Relaxed structures: KNa2Au3SbP

In KNa2Au3SbP, every Au atom was replaced by Ag or Hg. Each began in the structure of KNa2Au3SbP, and the atoms and the lattice relaxed within its symmetry.

KNa2Au3SbP (R3m), relaxed in r2SCAN (our DFT code):
{"group": "R3m", "cell": {"a": 5.866, "c": 20.057}, "sites": [["Au", "9b", 0.0006, 0.5003, 0.5073], ["K", "3a", 0, 0, 0.9972], ["Na", "3a", 0, 0, 0.4099], ["Na", "3a", 0, 0, 0.5771], ["P", "3a", 0, 0, 0.2589], ["Sb", "3a", 0, 0, 0.735]]}

KNa2Au3SbP (R3m), relaxed in PBEsol (our DFT code):
{"group": "R3m", "cell": {"a": 5.79, "c": 19.981}, "sites": [["Au", "9b", 0.0006, 0.5003, 0.5069], ["K", "3a", 0, 0, 0.9973], ["Na", "3a", 0, 0, 0.4117], ["Na", "3a", 0, 0, 0.5769], ["P", "3a", 0, 0, 0.2596], ["Sb", "3a", 0, 0, 0.7338]]}

KNa2Au3SbP (R3m), relaxed in BEEF-vdW (VASP):
{"group": "R3m", "cell": {"a": 6.027, "c": 20.054}, "sites": [["Au", "9b", 0.167, 0.334, 0.8406], ["K", "3a", 0, 0, 0.9988], ["Na", "3a", 0, 0, 0.4094], ["Na", "3a", 0, 0, 0.5761], ["P", "3a", 0, 0, 0.2592], ["Sb", "3a", 0, 0, 0.7346]]}

KNa2Au3SbP (R3m), relaxed in HSE06 (our DFT code):
{"group": "R3m", "cell": {"a": 5.929, "c": 20.054}, "sites": [["Au", "9b", 0.0003, 0.5001, 0.4929], ["K", "3a", 0, 0, 0.0017], ["Na", "3a", 0, 0, 0.4217], ["Na", "3a", 0, 0, 0.5924], ["P", "3a", 0, 0, 0.7422], ["Sb", "3a", 0, 0, 0.2634]]}

KNa2Au3SbP (R3m), relaxed in HISS (our DFT code):
{"group": "R3m", "cell": {"a": 5.931, "c": 20.058}, "sites": [["Au", "9b", 0.167, 0.334, 0.8405], ["K", "3a", 0, 0, 0.998], ["Na", "3a", 0, 0, 0.4065], ["Na", "3a", 0, 0, 0.5792], ["P", "3a", 0, 0, 0.2573], ["Sb", "3a", 0, 0, 0.7376]]}

KNa2Ag3SbP (R3m), relaxed in PBEsol (our DFT code):
{"group": "R3m", "cell": {"a": 5.706, "c": 20.783}, "sites": [["Ag", "9b", 0.1674, 0.3348, 0.8393], ["K", "3a", 0, 0, 0.9958], ["Na", "3a", 0, 0, 0.4066], ["Na", "3a", 0, 0, 0.5835], ["P", "3a", 0, 0, 0.2597], ["Sb", "3a", 0, 0, 0.7367]]}

KNa2Ag3SbP (R3m), relaxed in BEEF-vdW (VASP):
{"group": "R3m", "cell": {"a": 5.877, "c": 21.213}, "sites": [["Ag", "9b", 0.1678, 0.3355, 0.8396], ["K", "3a", 0, 0, 0.9963], ["Na", "3a", 0, 0, 0.4043], ["Na", "3a", 0, 0, 0.5834], ["P", "3a", 0, 0, 0.2603], ["Sb", "3a", 0, 0, 0.7369]]}

KNa2Ag3SbP (R3m), relaxed in HSE06 (our DFT code):
{"group": "R3m", "cell": {"a": 5.822, "c": 21.11}, "sites": [["Ag", "9b", 0.0021, 0.501, 0.494], ["K", "3a", 0, 0, 0.0034], ["Na", "3a", 0, 0, 0.4131], ["Na", "3a", 0, 0, 0.5988], ["P", "3a", 0, 0, 0.7415], ["Sb", "3a", 0, 0, 0.2613]]}

KNa2Ag3SbP (R3m), relaxed in HISS (our DFT code):
{"group": "R3m", "cell": {"a": 5.82, "c": 21.184}, "sites": [["Ag", "9b", 0.0022, 0.5011, 0.494], ["K", "3a", 0, 0, 0.0035], ["Na", "3a", 0, 0, 0.4117], ["Na", "3a", 0, 0, 0.6004], ["P", "3a", 0, 0, 0.7421], ["Sb", "3a", 0, 0, 0.2604]]}

KNa2Hg3SbP (R3m), unstable to distortion according to a learned potential, relaxed in PBEsol (our DFT code) (doubtful: two programs disagree under PBEsol):
{"group": "R3m", "cell": {"a": 6.351, "c": 19.948}, "sites": [["Hg", "9b", 0.0348, 0.5174, 0.5145], ["K", "3a", 0, 0, 0.0114], ["Na", "3a", 0, 0, 0.4005], ["Na", "3a", 0, 0, 0.5713], ["P", "3a", 0, 0, 0.2496], ["Sb", "3a", 0, 0, 0.7238]]}

KNa2Hg3SbP (R3m), unstable to distortion according to a learned potential, relaxed in BEEF-vdW (VASP):
{"group": "R3m", "cell": {"a": 6.618, "c": 20.411}, "sites": [["Hg", "9b", 0.0366, 0.5183, 0.5161], ["K", "3a", 0, 0, 0.0148], ["Na", "3a", 0, 0, 0.3958], ["Na", "3a", 0, 0, 0.5698], ["P", "3a", 0, 0, 0.2499], ["Sb", "3a", 0, 0, 0.7214]]}

KNa2Hg3SbP (R3m), unstable to distortion according to a learned potential, relaxed in HSE06 (our DFT code):
{"group": "R3m", "cell": {"a": 6.516, "c": 20.262}, "sites": [["Hg", "9b", 0.0429, 0.5215, 0.5171], ["K", "3a", 0, 0, 0.0171], ["Na", "3a", 0, 0, 0.3904], ["Na", "3a", 0, 0, 0.5735], ["P", "3a", 0, 0, 0.2434], ["Sb", "3a", 0, 0, 0.7244]]}

KNa2Hg3SbP (R3m), held on the lattice of KNa2Au3SbP, relaxed in r2SCAN (our DFT code):
{"group": "R3m", "cell": {"a": 5.884, "c": 20.008}, "sites": [["Hg", "9b", 0.0034, 0.5017, 0.5065], ["K", "3a", 0, 0, 0.9994], ["Na", "3a", 0, 0, 0.4131], ["Na", "3a", 0, 0, 0.5748], ["P", "3a", 0, 0, 0.2712], ["Sb", "3a", 0, 0, 0.7219]]}

KNa2Hg3SbP (R3m), held on the lattice of KNa2Au3SbP, relaxed in PBEsol (our DFT code):
{"group": "R3m", "cell": {"a": 5.808, "c": 19.931}, "sites": [["Hg", "9b", 0.0017, 0.5009, 0.506], ["K", "3a", 0, 0, 0.9989], ["Na", "3a", 0, 0, 0.4144], ["Na", "3a", 0, 0, 0.5747], ["P", "3a", 0, 0, 0.2726], ["Sb", "3a", 0, 0, 0.7215]]}

KNa2Hg3SbP (R3m), held on the lattice of KNa2Au3SbP, relaxed in BEEF-vdW (VASP):
{"group": "R3m", "cell": {"a": 6.042, "c": 20.015}, "sites": [["Hg", "9b", 0.0021, 0.501, 0.5065], ["K", "3a", 0, 0, 0.0004], ["Na", "3a", 0, 0, 0.4143], ["Na", "3a", 0, 0, 0.5722], ["P", "3a", 0, 0, 0.2748], ["Sb", "3a", 0, 0, 0.719]]}

KNa2Hg3SbP (R3m), held on the lattice of KNa2Au3SbP, relaxed in HSE06 (our DFT code):
{"group": "R3m", "cell": {"a": 5.945, "c": 20.011}, "sites": [["Hg", "9b", 0.1706, 0.3411, 0.8257], ["K", "3a", 0, 0, 0.9993], ["Na", "3a", 0, 0, 0.4249], ["Na", "3a", 0, 0, 0.5887], ["P", "3a", 0, 0, 0.7338], ["Sb", "3a", 0, 0, 0.2763]]}
